Relaxed structures from a DFT study of the gas-phase ligand exchange MoCl5 + BH3 → MoHCl4 + BH2Cl

They can include metastable forms and fragments. Learned potentials proposed many of the starting structures.

The products' complex (1 B, 5 Cl, 3 H and 1 Mo atoms, doublet), relaxed in ωB97X-D3(BJ):
10
pbc="F F F"
Mo -0.774 -0.653 -0.403
Cl 0.679 -2.365 -0.183
Cl 2.361 0.359 1.551
Cl -0.723 0.385 1.691
Cl -1.616 1.051 -1.641
Cl -2.653 -1.876 -0.333
B 0.894 0.988 0.775
H 0.767 0.41 -0.394
H 0.772 2.155 0.576
H 0.292 -0.455 -1.639

The products' complex (1 B, 5 Cl, 3 H and 1 Mo atoms, doublet), relaxed in ωB97X-V:
10
pbc="F F F"
Mo -0.767 -0.646 -0.402
Cl 0.673 -2.38 -0.212
Cl 2.369 0.367 1.546
Cl -0.723 0.383 1.706
Cl -1.614 1.038 -1.673
Cl -2.66 -1.865 -0.31
B 0.887 0.985 0.786
H 0.756 0.403 -0.392
H 0.766 2.153 0.578
H 0.312 -0.438 -1.627

An intermediate (1 B, 5 Cl, 3 H and 1 Mo atoms, doublet), relaxed in ωB97X-D3(BJ):
10
pbc="F F F"
Mo 0.861 0.537 0.235
Cl -0.51 2.246 -0.314
Cl 0.023 -0.839 -1.7
Cl 2.613 0.729 -1.099
Cl 1.229 -1.322 1.464
Cl 1.607 1.757 1.954
B -1.335 -0.868 -0.434
H -0.788 -0.115 0.536
H -1.429 -1.925 0.111
H -2.271 -0.2 -0.753
